Relaxed crystal structures

PtO2 (P-3m1), relaxed in HSE06+D3:
{"group": "P-3m1", "cell": {"a": 3.087, "c": 4.107}, "sites": [["Pt", "1a", 0, 0, 0], ["O", "2d", "1/3", "2/3", 0.224]]}

PtO2 (Pnnm), relaxed in HSE06+D3:
{"group": "Pnnm", "cell": {"a": 4.45, "b": 4.495, "c": 3.108}, "sites": [["Pt", "2a", 0, 0, 0], ["O", "4g", 0.2677, 0.3503, 0]]}

PtO2 (P42/mnm), relaxed in HSE06+D3:
{"group": "P4_2/mnm", "cell": {"a": 4.491, "c": 3.128}, "sites": [["Pt", "2a", 0, 0, 0], ["O", "4f", 0.3091, 0.3091, 0]]}

PtO2 (Pa-3), relaxed in HSE06+D3:
{"group": "Pa-3", "cell": {"a": 4.858}, "sites": [["Pt", "4a", 0, 0, 0], ["O", "8c", 0.3439, 0.3439, 0.3439]]}

PtO2 (P-31m), relaxed in HSE06+D3:
{"group": "P-31m", "cell": {"a": 5.085, "c": 4.131}, "sites": [["Pt", "1a", 0, 0, 0], ["Pt", "2d", "1/3", "2/3", 0.5], ["O", "6k", 0.3431, 0, 0.2453]]}

PtO2 (I41/amd), relaxed in HSE06+D3:
{"group": "I4_1/amd", "origin": 1, "cell": {"a": 3.908, "c": 9.337}, "sites": [["Pt", "4a", 0, 0, 0], ["O", "8e", 0, 0, 0.2129]]}

PtO2 (Pbcn), relaxed in HSE06+D3:
{"group": "Pbcn", "cell": {"a": 4.388, "b": 5.513, "c": 5.138}, "sites": [["Pt", "4c", 0, 0.1454, 0.25], ["O", "8d", 0.2571, 0.3943, 0.4265]]}

PtO2 (I4/m), relaxed in HSE06+D3:
{"group": "I4/m", "cell": {"a": 9.991, "c": 3.108}, "sites": [["Pt", "8h", 0.3528, 0.1705, 0], ["O", "8h", 0.1547, 0.2007, 0], ["O", "8h", 0.5492, 0.1534, 0]]}
